Relaxed structures: Cmcm ZrSi2(010) on Fm-3m BaS(100)

8 cells of ZrSi2(010) on 5 of BaS(100), with [10-1] along [01-3]; the film is strained by −2.5% and −3.0% in the plane and +2.5% along its normal. The learned potential PET-MAD placed the film on the substrate, for up to three pairs of terminations. DFT then relaxed up to 6 Å on each side of the interface, with the rest of the substrate held and the rest of the film rigid, and the same atoms of each slab alone.

The interface (30 Ba, 30 S, 64 Si and 32 Zr atoms), relaxed in r2SCAN+rVV10:
156
Lattice="4.517 9.034 0 -9.034 4.517 0 0 0 44.8" pbc="T T F"
Ba -2.255 2.259 6.642
S -9.032 4.519 6.648
S -4.515 4.519 6.648
S 0.002 4.519 6.648
Ba -6.772 6.776 6.642
Ba -2.255 6.776 6.642
Ba 2.262 6.776 6.642
S -4.515 9.036 6.648
S 0.002 9.036 6.648
Ba -2.255 11.293 6.642
S -2.257 2.264 9.774
Ba -9.03 4.521 9.782
Ba -4.513 4.521 9.782
Ba 0.004 4.521 9.782
S -6.774 6.781 9.774
S -2.257 6.781 9.774
S 2.26 6.781 9.774
Ba -4.513 9.038 9.782
Ba 0.004 9.038 9.782
S -2.257 11.298 9.774
S 0 0 12.991
Ba -2.259 2.259 12.991
S -4.517 4.517 12.991
S 0 4.517 12.991
Ba -6.775 6.776 12.991
Ba -2.259 6.776 12.991
Ba 2.259 6.776 12.991
S -4.517 9.034 12.991
S 0 9.034 12.991
Ba -2.258 11.293 12.991
Ba 0 0 16.185
S -2.259 2.259 16.185
Ba -4.517 4.517 16.185
Ba 0 4.517 16.185
S -6.775 6.776 16.185
S -2.259 6.776 16.185
S 2.259 6.776 16.185
Ba -4.517 9.034 16.185
Ba 0 9.034 16.185
S -2.258 11.293 16.185
Ba -2.264 2.258 19.306
S -4.528 4.544 19.313
S 0.018 4.527 19.321
S -0.027 9.022 19.319
S -4.514 13.523 19.312
Ba -6.775 6.773 19.411
Ba -2.263 6.776 19.405
Ba 2.255 6.772 19.405
Ba -2.268 11.291 19.411
S -4.522 9.031 19.546
Ba -0.064 0.105 22.409
S -2.268 2.259 22.409
Ba -4.477 4.404 22.411
Ba -0.097 4.432 22.411
Ba 0.084 9.115 22.41
Ba -4.526 9.03 22.743
S -6.903 6.695 22.823
S -2.155 11.36 22.813
S -2.166 6.642 22.878
S 2.152 6.903 22.868
Zr -2.275 2.259 25.095
Zr -0.023 6.776 25.174
Zr 1.234 3.225 25.301
Zr -6.793 4.52 25.251
Zr -3.254 5.776 25.284
Zr 3.216 7.778 25.281
Zr -1.273 10.329 25.296
Zr -4.537 9.037 25.656
Si -0.1 1.022 25.778
Si -4.452 3.496 25.774
Si -1.045 4.465 25.823
Si 1.005 9.088 25.812
Si 2.152 5.545 26.038
Si -5.56 6.732 25.999
Si -2.193 8.011 26.04
Si -3.51 11.341 25.998
Si -0.564 2.779 27.408
Si 0.526 10.773 27.403
Si -5.07 5.044 27.515
Si -1.668 6.187 27.472
Si 1.628 7.368 27.469
Si -4.002 13.026 27.517
Si -6.244 8.424 27.623
Si -2.829 9.648 27.623
Zr -2.812 3.935 28.39
Zr 0.532 5.074 28.417
Zr -7.359 6.186 28.428
Zr -3.943 7.323 28.427
Zr -0.571 8.48 28.417
Zr 2.774 9.618 28.39
Zr -5.13 10.748 28.426
Zr -1.712 11.884 28.428
Si -0.019 1.131 30.587
Si -2.278 2.26 30.583
Si -4.536 3.389 30.587
Si 1.11 3.389 30.583
Si -6.795 4.518 30.583
Si -1.148 4.519 30.587
Si -3.407 5.647 30.583
Si 2.24 5.648 30.587
Si -5.665 6.777 30.587
Si -0.02 6.777 30.583
Si -2.277 7.906 30.587
Si 3.368 7.906 30.583
Si -4.537 9.035 30.583
Si 1.11 9.036 30.587
Si -1.149 10.164 30.583
Si -3.407 11.294 30.587
Zr -0.584 2.825 32.752
Zr -5.101 5.084 32.752
Zr -1.714 6.213 32.752
Zr 1.674 7.342 32.752
Zr -6.231 8.471 32.752
Zr -2.843 9.601 32.752
Zr 0.545 10.73 32.752
Zr -3.972 12.988 32.752
Si -2.843 3.954 33.61
Si 0.545 5.084 33.61
Si -7.36 6.213 33.61
Si -3.972 7.342 33.61
Si -0.584 8.471 33.61
Si 2.803 9.601 33.61
Si -5.101 10.73 33.61
Si -1.714 11.859 33.61
Si -2.278 2.261 35.164
Si 1.11 3.391 35.164
Si -6.795 4.52 35.164
Si -3.407 5.649 35.164
Si -0.02 6.779 35.164
Si 3.368 7.908 35.164
Si -4.537 9.037 35.164
Si -1.149 10.166 35.164
Zr -0.019 1.131 35.961
Zr -4.536 3.39 35.961
Zr -1.148 4.519 35.961
Zr 2.24 5.648 35.961
Zr -5.665 6.777 35.961
Zr -2.277 7.907 35.961
Zr 1.11 9.036 35.961
Zr -3.407 11.294 35.961
Si -0.583 2.829 38.169
Si -2.842 3.953 38.172
Si -5.1 5.087 38.169
Si 0.546 5.082 38.172
Si -7.359 6.211 38.172
Si -1.713 6.217 38.169
Si -3.971 7.341 38.172
Si 1.675 7.346 38.169
Si -6.23 8.475 38.169
Si -0.584 8.47 38.172
Si -2.842 9.604 38.169
Si 2.804 9.599 38.172
Si -5.101 10.728 38.172
Si 0.546 10.734 38.169
Si -1.713 11.858 38.172
Si -3.971 12.992 38.169

The strained slab of Cmcm ZrSi2(010) alone (64 Si and 32 Zr atoms), relaxed in r2SCAN+rVV10:
96
Lattice="4.517 9.034 0 -9.034 4.517 0 0 0 25.92" pbc="T T F"
Zr -2.254 2.265 6.476
Zr 1.085 3.378 6.477
Zr -6.82 4.508 6.477
Zr -3.384 5.654 6.476
Zr -0.045 6.767 6.476
Zr 3.393 7.912 6.476
Zr -4.512 9.041 6.476
Zr -1.174 10.154 6.477
Si -4.537 3.387 7.02
Si 2.238 5.645 7.018
Si -5.666 6.774 7.022
Si 1.109 9.033 7.021
Si -0.02 1.128 7.183
Si -1.149 4.516 7.178
Si -2.279 7.904 7.183
Si -3.408 11.291 7.179
Si -5.101 5.08 8.623
Si 1.674 7.338 8.622
Si -6.231 8.47 8.623
Si 0.544 10.728 8.623
Si -0.585 2.823 8.732
Si -1.714 6.21 8.732
Si -2.843 9.598 8.732
Si -3.972 12.985 8.732
Zr -2.852 3.948 9.585
Zr 0.554 5.084 9.585
Zr -7.351 6.213 9.585
Zr -3.982 7.336 9.585
Zr -0.576 8.471 9.585
Zr 2.794 9.595 9.585
Zr -5.111 10.724 9.585
Zr -1.705 11.859 9.585
Si -2.279 2.257 11.747
Si 1.109 3.386 11.747
Si -6.796 4.516 11.747
Si -3.408 5.645 11.747
Si -0.021 6.774 11.747
Si 3.367 7.903 11.747
Si -4.538 9.033 11.747
Si -1.15 10.162 11.747
Si -0.02 1.128 11.751
Si -4.537 3.387 11.751
Si -1.149 4.516 11.751
Si 2.239 5.645 11.751
Si -5.666 6.775 11.751
Si -2.278 7.904 11.751
Si 1.109 9.033 11.751
Si -3.407 11.292 11.751
Zr -0.585 2.823 13.916
Zr -5.102 5.081 13.916
Zr -1.715 6.21 13.916
Zr 1.673 7.34 13.916
Zr -6.232 8.469 13.916
Zr -2.844 9.598 13.916
Zr 0.544 10.727 13.916
Zr -3.973 12.986 13.916
Si -2.844 3.952 14.774
Si 0.544 5.081 14.774
Si -7.361 6.21 14.774
Si -3.973 7.34 14.774
Si -0.585 8.469 14.774
Si 2.802 9.598 14.774
Si -5.102 10.727 14.774
Si -1.715 11.857 14.774
Si -2.279 2.259 16.328
Si 1.109 3.388 16.328
Si -6.796 4.518 16.328
Si -3.408 5.647 16.328
Si -0.02 6.776 16.328
Si 3.367 7.905 16.328
Si -4.537 9.035 16.328
Si -1.15 10.164 16.328
Zr -0.02 1.129 17.124
Zr -4.537 3.387 17.124
Zr -1.149 4.517 17.124
Zr 2.239 5.646 17.124
Zr -5.666 6.775 17.124
Zr -2.278 7.904 17.124
Zr 1.109 9.034 17.124
Zr -3.408 11.292 17.124
Si -0.584 2.826 19.332
Si -2.843 3.95 19.336
Si -5.101 5.085 19.332
Si 0.545 5.08 19.336
Si -7.36 6.209 19.336
Si -1.714 6.214 19.332
Si -3.972 7.338 19.336
Si 1.674 7.343 19.332
Si -6.23 8.473 19.332
Si -0.585 8.467 19.336
Si -2.843 9.602 19.332
Si 2.803 9.597 19.336
Si -5.102 10.726 19.336
Si 0.545 10.731 19.332
Si -1.714 11.855 19.336
Si -3.972 12.99 19.332

The interface (30 Ba, 30 S, 64 Si and 32 Zr atoms), relaxed in r2SCAN+rVV10:
156
Lattice="4.517 9.034 0 -9.034 4.517 0 0 0 46.08" pbc="T T F"
Ba -2.255 2.259 7.052
S -9.032 4.519 7.058
S -4.515 4.519 7.058
S 0.002 4.519 7.058
Ba -6.772 6.776 7.052
Ba -2.255 6.776 7.052
Ba 2.262 6.776 7.052
S -4.515 9.036 7.058
S 0.002 9.036 7.058
Ba -2.255 11.293 7.052
S -2.257 2.264 10.184
Ba -9.03 4.521 10.192
Ba -4.513 4.521 10.192
Ba 0.004 4.521 10.192
S -6.774 6.781 10.184
S -2.257 6.781 10.184
S 2.26 6.781 10.184
Ba -4.513 9.038 10.192
Ba 0.004 9.038 10.192
S -2.257 11.298 10.184
S 0 0 13.4
Ba -2.259 2.259 13.4
S -4.517 4.517 13.4
S 0 4.517 13.4
Ba -6.775 6.776 13.4
Ba -2.259 6.776 13.4
Ba 2.259 6.776 13.4
S -4.517 9.034 13.4
S 0 9.034 13.4
Ba -2.258 11.293 13.4
Ba 0 0 16.595
S -2.259 2.259 16.595
Ba -4.517 4.517 16.595
Ba 0 4.517 16.595
S -6.775 6.776 16.595
S -2.259 6.776 16.595
S 2.259 6.776 16.595
Ba -4.517 9.034 16.595
Ba 0 9.034 16.595
S -2.258 11.293 16.595
Ba -2.257 2.263 19.728
Ba -2.241 6.771 19.724
S -9.02 4.523 19.836
S -4.552 4.514 19.764
S 0.045 4.503 19.779
Ba -6.753 6.781 19.81
Ba 2.256 6.773 19.798
S -0.005 9.049 19.783
S -4.518 9.053 19.767
Ba -2.279 11.314 19.805
S -2.18 6.804 22.743
S -2.295 2.265 22.751
Ba -4.387 4.528 22.947
Ba -0.101 4.491 22.993
S 2.244 6.602 22.99
Ba -4.381 8.995 22.951
Ba -0.022 9.051 22.973
Ba -0.127 0.138 23.074
S -6.567 6.782 23.133
S -2.451 11.447 23.109
Si 2.273 6.036 25.209
Si -5.758 6.991 25.335
Si -3.198 11.518 25.338
Si -2.233 8.177 25.906
Si 1.298 9.223 25.99
Si -4.483 3.608 26.055
Si -1.113 4.824 26.203
Si 0.109 1.432 26.323
Zr -2.201 2.514 26.643
Zr 1.216 3.726 26.649
Zr -3.421 5.942 26.62
Zr 3.54 8.107 26.639
Zr -4.504 9.297 26.569
Zr -6.713 4.741 26.663
Zr 0.064 7.059 26.675
Zr -1.056 10.377 26.661
Si -1.619 0.81 28.794
Si -3.882 1.952 28.808
Si -6.143 3.072 28.799
Si -0.496 3.092 28.8
Si -8.392 4.201 28.802
Si -2.766 4.22 28.799
Si -5.029 5.346 28.795
Si 0.631 5.354 28.801
Si -7.281 6.476 28.784
Si -1.651 6.473 28.787
Si -3.915 7.619 28.764
Si 1.773 7.599 28.787
Si -6.147 8.745 28.767
Si -0.503 8.728 28.81
Si -2.774 9.844 28.762
Si -5.006 10.968 28.767
Zr 0.063 1.389 30.972
Zr -4.454 3.648 30.972
Zr -1.066 4.777 30.972
Zr 2.322 5.906 30.972
Zr -5.583 7.036 30.972
Zr -2.195 8.165 30.972
Zr 1.192 9.294 30.972
Zr -3.325 11.553 30.972
Si -2.195 2.519 31.83
Si 1.192 3.648 31.83
Si -6.712 4.777 31.83
Si -3.325 5.906 31.83
Si 0.063 7.036 31.83
Si 3.451 8.165 31.83
Si -4.454 9.294 31.83
Si -1.066 10.423 31.83
Si -1.629 0.825 33.371
Si -6.146 3.084 33.371
Si -2.758 4.213 33.371
Si 0.629 5.342 33.371
Si -7.275 6.471 33.371
Si -3.888 7.601 33.371
Si -0.5 8.73 33.371
Si -5.017 10.988 33.371
Zr -3.888 1.954 34.229
Zr -0.5 3.084 34.229
Zr -8.405 4.213 34.229
Zr -5.017 5.342 34.229
Zr -1.63 6.471 34.229
Zr 1.758 7.601 34.229
Zr -6.147 8.73 34.229
Zr -2.759 9.859 34.229
Si 0.067 1.391 36.39
Si -2.193 2.52 36.393
Si -4.449 3.649 36.39
Si 1.195 3.65 36.393
Si -6.71 4.779 36.393
Si -1.062 4.778 36.39
Si -3.322 5.908 36.393
Si 2.326 5.908 36.39
Si -5.579 7.037 36.39
Si 0.066 7.037 36.393
Si -2.191 8.166 36.39
Si 3.453 8.167 36.393
Si -4.451 9.296 36.393
Si 1.197 9.295 36.39
Si -1.064 10.425 36.393
Si -3.32 11.554 36.39
Zr -1.628 0.826 38.526
Zr -6.145 3.084 38.526
Zr -2.757 4.213 38.526
Zr 0.631 5.343 38.526
Zr -7.274 6.472 38.526
Zr -3.886 7.601 38.526
Zr -0.499 8.73 38.526
Zr -5.015 10.989 38.526
Si -3.887 1.955 39.214
Si -0.499 3.084 39.214
Si -8.404 4.213 39.214
Si -5.016 5.343 39.214
Si -1.628 6.472 39.214
Si 1.759 7.601 39.214
Si -6.145 8.73 39.214
Si -2.758 9.86 39.214

The strained slab of Cmcm ZrSi2(010) alone (64 Si and 32 Zr atoms), relaxed in r2SCAN+rVV10:
96
Lattice="4.517 9.034 0 -9.034 4.517 0 0 0 26.88" pbc="T T F"
Si 0.08 1.403 6.699
Si -4.436 3.661 6.708
Si -1.049 4.791 6.697
Si 2.339 5.92 6.708
Si -5.566 7.049 6.703
Si -2.178 8.179 6.699
Si 1.21 9.308 6.704
Si -3.307 11.566 6.697
Zr -2.178 2.532 7.477
Zr 1.209 3.661 7.477
Zr -6.695 4.791 7.477
Zr -3.307 5.92 7.477
Zr 0.08 7.049 7.477
Zr 3.469 8.179 7.477
Zr -4.436 9.308 7.477
Zr -1.049 10.437 7.477
Si -1.613 0.838 9.634
Si -3.872 1.967 9.632
Si -6.13 3.097 9.634
Si -0.484 3.096 9.632
Si -8.389 4.225 9.632
Si -2.742 4.226 9.634
Si -5.001 5.355 9.632
Si 0.645 5.355 9.634
Si -7.259 6.484 9.634
Si -1.613 6.484 9.632
Si -3.872 7.613 9.634
Si 1.775 7.613 9.632
Si -6.13 8.742 9.632
Si -0.484 8.743 9.634
Si -2.742 9.872 9.632
Si -5.001 11.001 9.634
Zr 0.081 1.402 11.813
Zr -4.436 3.66 11.813
Zr -1.048 4.79 11.813
Zr 2.34 5.919 11.813
Zr -5.565 7.048 11.813
Zr -2.177 8.177 11.813
Zr 1.21 9.306 11.813
Zr -3.307 11.565 11.813
Si -2.177 2.531 12.671
Si 1.21 3.66 12.671
Si -6.694 4.79 12.671
Si -3.307 5.919 12.671
Si 0.081 7.048 12.671
Si 3.469 8.177 12.671
Si -4.436 9.307 12.671
Si -1.048 10.436 12.671
Si -1.611 0.838 14.213
Si -6.128 3.096 14.213
Si -2.74 4.225 14.213
Si 0.647 5.355 14.213
Si -7.257 6.484 14.213
Si -3.87 7.613 14.213
Si -0.482 8.742 14.213
Si -4.999 11.001 14.213
Zr -3.87 1.967 15.071
Zr -0.483 3.096 15.071
Zr -8.387 4.225 15.071
Zr -4.999 5.355 15.071
Zr -1.612 6.484 15.071
Zr 1.776 7.613 15.071
Zr -6.129 8.742 15.071
Zr -2.741 9.872 15.071
Si 0.085 1.403 17.231
Si -2.175 2.533 17.234
Si -4.432 3.662 17.231
Si 1.213 3.662 17.234
Si -6.692 4.791 17.234
Si -1.044 4.791 17.231
Si -3.304 5.921 17.234
Si 2.344 5.92 17.231
Si -5.561 7.049 17.231
Si 0.084 7.05 17.234
Si -2.173 8.179 17.231
Si 3.471 8.179 17.234
Si -4.433 9.308 17.234
Si 1.215 9.308 17.231
Si -1.046 10.438 17.234
Si -3.302 11.566 17.231
Zr -1.61 0.838 19.368
Zr -6.127 3.096 19.368
Zr -2.739 4.226 19.368
Zr 0.649 5.355 19.368
Zr -7.256 6.484 19.368
Zr -3.868 7.614 19.368
Zr -0.481 8.743 19.368
Zr -4.998 11.001 19.368
Si -3.869 1.967 20.055
Si -0.481 3.097 20.055
Si -8.386 4.226 20.055
Si -4.998 5.355 20.055
Si -1.611 6.484 20.055
Si 1.777 7.614 20.055
Si -6.128 8.743 20.055
Si -2.74 9.872 20.055

The interface (30 Ba, 30 S, 64 Si and 32 Zr atoms), relaxed in r2SCAN+rVV10:
156
Lattice="4.517 9.034 0 -9.034 4.517 0 0 0 46.08" pbc="T T F"
Ba -2.255 2.259 7.059
S -9.032 4.519 7.065
S -4.515 4.519 7.065
S 0.002 4.519 7.065
Ba -6.772 6.776 7.059
Ba -2.255 6.776 7.059
Ba 2.262 6.776 7.059
S -4.515 9.036 7.065
S 0.002 9.036 7.065
Ba -2.255 11.293 7.059
S -2.257 2.264 10.191
Ba -9.03 4.521 10.199
Ba -4.513 4.521 10.199
Ba 0.004 4.521 10.199
S -6.774 6.781 10.191
S -2.257 6.781 10.191
S 2.26 6.781 10.191
Ba -4.513 9.038 10.199
Ba 0.004 9.038 10.199
S -2.257 11.298 10.191
S 0 0 13.408
Ba -2.259 2.259 13.408
S -4.517 4.517 13.408
S 0 4.517 13.408
Ba -6.775 6.776 13.408
Ba -2.259 6.776 13.408
Ba 2.259 6.776 13.408
S -4.517 9.034 13.408
S 0 9.034 13.408
Ba -2.258 11.293 13.408
Ba 0 0 16.602
S -2.259 2.259 16.602
Ba -4.517 4.517 16.602
Ba 0 4.517 16.602
S -6.775 6.776 16.602
S -2.259 6.776 16.602
S 2.259 6.776 16.602
Ba -4.517 9.034 16.602
Ba 0 9.034 16.602
S -2.258 11.293 16.602
Ba -2.259 2.261 19.776
S -4.49 4.554 19.822
S -0.022 4.554 19.844
Ba -6.781 6.775 19.811
Ba -2.262 6.776 19.757
Ba 2.257 6.776 19.817
S -4.502 8.999 19.842
S -0.032 8.996 19.824
S 4.513 9.034 19.77
Ba -2.264 11.29 19.774
S -2.227 2.283 22.805
S -2.302 11.264 22.799
S -6.729 6.722 22.91
S 2.202 6.83 22.929
Ba -0.001 0 22.979
Ba -4.609 4.386 23.063
Ba 0.093 4.392 23.121
Ba -4.623 9.154 23.115
Ba 0.075 9.166 23.068
S -2.277 6.778 23.74
Si -2.29 6.782 25.925
Si 0.965 2.259 26.149
Si -5.545 11.311 26.144
Si -1.192 3.318 26.247
Si 2.226 4.519 26.157
Si -6.748 3.418 26.288
Si -3.461 4.471 26.331
Si -5.62 5.586 26.274
Si 0.027 5.661 26.297
Si -4.611 7.897 26.296
Si 1.036 7.979 26.28
Si -1.119 9.096 26.328
Si 2.161 10.146 26.285
Si -3.391 10.258 26.251
Si -0.032 11.297 26.279
Si 4.484 9.039 26.376
Zr -1.713 5.097 28.385
Zr 1.679 6.222 28.404
Zr -6.262 7.343 28.407
Zr -2.871 8.471 28.381
Zr -0.614 1.692 28.505
Zr -5.1 3.944 28.538
Zr 0.517 9.622 28.541
Zr -3.969 11.875 28.511
Si -2.838 2.846 29.268
Si 0.53 3.972 29.253
Si -7.369 5.097 29.271
Si -3.983 6.224 29.254
Si -0.599 7.343 29.254
Si 2.786 8.47 29.27
Si -5.113 9.595 29.253
Si -1.745 10.72 29.267
Si 1.096 2.266 30.815
Si -3.421 4.525 30.815
Si -0.033 5.654 30.815
Si 3.355 6.783 30.815
Si -4.55 7.912 30.815
Si -1.162 9.042 30.815
Si 2.226 10.171 30.815
Si -2.291 12.429 30.815
Zr -1.163 3.395 31.673
Zr 2.225 4.525 31.673
Zr -5.68 5.654 31.673
Zr -2.292 6.783 31.673
Zr 1.096 7.912 31.673
Zr 4.484 9.042 31.673
Zr -3.421 10.171 31.673
Zr -0.033 11.3 31.673
Si -0.599 1.7 33.838
Si -2.857 2.83 33.841
Si -5.116 3.959 33.838
Si 0.531 3.959 33.841
Si -7.374 5.088 33.841
Si -1.728 5.088 33.838
Si -3.986 6.218 33.841
Si 1.66 6.217 33.838
Si -6.245 7.346 33.838
Si -0.598 7.347 33.841
Si -2.857 8.476 33.838
Si 2.79 8.476 33.841
Si -5.115 9.605 33.841
Si 0.53 9.605 33.838
Si -1.727 10.735 33.841
Si -3.986 11.863 33.838
Zr 1.095 2.268 35.977
Zr -3.422 4.526 35.977
Zr -0.034 5.656 35.977
Zr 3.353 6.785 35.977
Zr -4.551 7.914 35.977
Zr -1.164 9.043 35.977
Zr 2.224 10.173 35.977
Zr -2.293 12.431 35.977
Si -1.163 3.397 36.93
Si 2.225 4.526 36.93
Si -5.68 5.656 36.93
Si -2.292 6.785 36.93
Si 1.095 7.914 36.93
Si 4.483 9.043 36.93
Si -3.422 10.173 36.93
Si -0.034 11.302 36.93
Si -0.602 1.706 38.623
Si -5.119 3.964 38.623
Si -1.732 5.093 38.623
Si 1.656 6.223 38.623
Si -6.249 7.352 38.623
Si -2.861 8.481 38.623
Si 0.527 9.61 38.623
Si -3.99 11.869 38.623
Zr -2.861 2.834 39.002
Zr 0.527 3.963 39.002
Zr -7.378 5.093 39.002
Zr -3.99 6.222 39.002
Zr -0.602 7.351 39.002
Zr 2.785 8.48 39.002
Zr -5.119 9.61 39.002
Zr -1.732 10.739 39.002

The strained slab of Cmcm ZrSi2(010) alone (64 Si and 32 Zr atoms), relaxed in r2SCAN+rVV10:
96
Lattice="4.517 9.034 0 -9.034 4.517 0 0 0 25.92" pbc="T T F"
Si 1.091 2.264 6.564
Si -1.166 3.394 6.571
Si -3.426 4.523 6.564
Si 2.221 4.524 6.569
Si -5.683 5.652 6.571
Si -0.037 5.652 6.563
Si -2.296 6.783 6.571
Si 3.351 6.782 6.564
Si -4.554 7.911 6.563
Si 1.092 7.913 6.571
Si -1.165 9.04 6.564
Si 4.48 9.042 6.572
Si -3.425 10.171 6.57
Si 2.222 10.17 6.565
Si -0.037 11.3 6.571
Si -2.295 12.428 6.565
Zr -0.602 1.7 8.811
Zr -5.119 3.958 8.812
Zr -1.731 5.087 8.81
Zr 1.657 6.217 8.81
Zr -6.248 7.346 8.809
Zr -2.86 8.475 8.81
Zr 0.527 9.605 8.811
Zr -3.99 11.863 8.81
Si -2.861 2.829 9.586
Si 0.527 3.958 9.586
Si -7.377 5.088 9.586
Si -3.99 6.217 9.586
Si -0.602 7.346 9.586
Si 2.786 8.475 9.586
Si -5.119 9.604 9.586
Si -1.731 10.734 9.586
Si 1.092 2.265 11.148
Si -3.425 4.523 11.148
Si -0.037 5.652 11.148
Si 3.351 6.782 11.148
Si -4.554 7.911 11.148
Si -1.166 9.04 11.148
Si 2.221 10.169 11.148
Si -2.296 12.428 11.148
Zr -1.167 3.394 12.006
Zr 2.221 4.523 12.006
Zr -5.684 5.652 12.006
Zr -2.296 6.782 12.006
Zr 1.091 7.911 12.006
Zr 4.479 9.04 12.006
Zr -3.425 10.169 12.006
Zr -0.038 11.299 12.006
Si -0.603 1.699 14.171
Si -2.861 2.828 14.175
Si -5.12 3.957 14.171
Si 0.527 3.958 14.175
Si -7.378 5.087 14.175
Si -1.732 5.086 14.171
Si -3.99 6.216 14.175
Si 1.655 6.216 14.171
Si -6.249 7.345 14.171
Si -0.603 7.345 14.175
Si -2.862 8.474 14.171
Si 2.785 8.475 14.175
Si -5.119 9.604 14.175
Si 0.526 9.603 14.171
Si -1.732 10.733 14.175
Si -3.991 11.862 14.171
Zr 1.091 2.266 16.31
Zr -3.426 4.525 16.31
Zr -0.039 5.654 16.31
Zr 3.349 6.783 16.31
Zr -4.556 7.912 16.31
Zr -1.168 9.042 16.31
Zr 2.22 10.171 16.31
Zr -2.297 12.43 16.31
Si -1.167 3.396 17.263
Si 2.22 4.525 17.263
Si -5.684 5.654 17.263
Si -2.297 6.783 17.263
Si 1.091 7.913 17.263
Si 4.479 9.042 17.263
Si -3.426 10.171 17.263
Si -0.038 11.3 17.263
Si -0.607 1.704 18.957
Si -5.124 3.963 18.957
Si -1.736 5.092 18.957
Si 1.652 6.221 18.957
Si -6.253 7.35 18.957
Si -2.865 8.48 18.957
Si 0.523 9.609 18.957
Si -3.995 11.867 18.957
Zr -2.865 2.833 19.335
Zr 0.522 3.962 19.335
Zr -7.382 5.091 19.335
Zr -3.994 6.22 19.335
Zr -0.607 7.349 19.335
Zr 2.781 8.479 19.335
Zr -5.124 9.608 19.335
Zr -1.736 10.737 19.335
